Relaxed surfaces of Hf5Ge4 (Pnma)

Miller indices refer to the conventional cell with roughly a = 7.0 Å, b = 13.4 Å, c = 7.1 Å. A slab's termination, or an adsorbate's site, needn't be the most stable one. Unless it was free, the lattice is the bulk crystal's, which may come from another functional.

A (010) slab with N added as an adsorbate (16 Ge, 20 Hf and 1 N atoms), relaxed in RPBE with the first 24 atoms held:
37
Lattice="7.1192 0 0 0 7.1904 0 0 0 27.4746" pbc="T T F"
Ge 5.732 0.033 6.225
Ge 2.172 3.563 6.225
Hf 0.948 1.211 7.179
Hf 4.508 2.385 7.179
Hf 7.02 4.918 7.187
Hf 3.46 5.867 7.187
Ge 3.141 0.891 9.002
Ge 6.701 2.705 9.002
Hf 2.235 3.609 9.123
Ge 4.842 4.586 9.131
Ge 1.283 6.199 9.131
Hf 5.795 7.176 9.123
Hf 1.018 1.248 10.804
Hf 4.577 2.347 10.804
Hf 6.987 4.843 11.169
Hf 3.427 5.942 11.169
Ge 5.725 0.213 11.936
Ge 2.165 3.383 11.936
Ge 4.954 3.808 13.039
Ge 1.394 6.978 13.039
Hf 3.692 1.248 13.805
Hf 0.132 2.347 13.805
Hf 2.542 4.843 14.171
Hf 6.101 5.942 14.171
Ge 5.846 1.032 15.721
Hf 1.293 0.021 15.885
Ge 2.259 2.596 15.889
Hf 4.87 3.576 15.888
Ge 3.981 6.339 15.934
Ge 0.38 4.464 16.02
Hf 2.581 4.837 17.765
Hf 3.784 1.295 17.913
Hf 6.138 6.117 17.925
Hf 6.909 2.057 18.029
N 5.528 0.676 18.76
Ge 4.834 3.828 18.809
Ge 1.547 7.109 18.786

A (010) slab (16 Ge and 20 Hf atoms), relaxed in RPBE with the first 24 atoms held:
36
Lattice="7.1192 0 0 0 7.1904 0 0 0 27.4746" pbc="T T F"
Ge 5.732 0.033 6.225
Ge 2.172 3.563 6.225
Hf 0.948 1.211 7.179
Hf 4.508 2.385 7.179
Hf 7.02 4.918 7.187
Hf 3.46 5.867 7.187
Ge 3.141 0.891 9.002
Ge 6.701 2.705 9.002
Hf 2.235 3.609 9.123
Ge 4.842 4.586 9.131
Ge 1.283 6.199 9.131
Hf 5.795 7.176 9.123
Hf 1.018 1.248 10.804
Hf 4.577 2.347 10.804
Hf 6.987 4.843 11.169
Hf 3.427 5.942 11.169
Ge 5.725 0.213 11.936
Ge 2.165 3.383 11.936
Ge 4.954 3.808 13.039
Ge 1.394 6.978 13.039
Hf 3.692 1.248 13.805
Hf 0.132 2.347 13.805
Hf 2.542 4.843 14.171
Hf 6.101 5.942 14.171
Ge 5.835 0.991 15.844
Ge 2.275 2.604 15.842
Hf 1.323 0.014 15.851
Hf 4.883 3.581 15.852
Ge 0.417 4.485 15.973
Ge 3.977 6.301 15.972
Hf 3.656 1.324 17.789
Hf 0.097 2.271 17.789
Hf 2.609 4.804 17.794
Hf 6.17 5.982 17.796
Ge 4.947 3.63 18.749
Ge 1.388 7.156 18.75
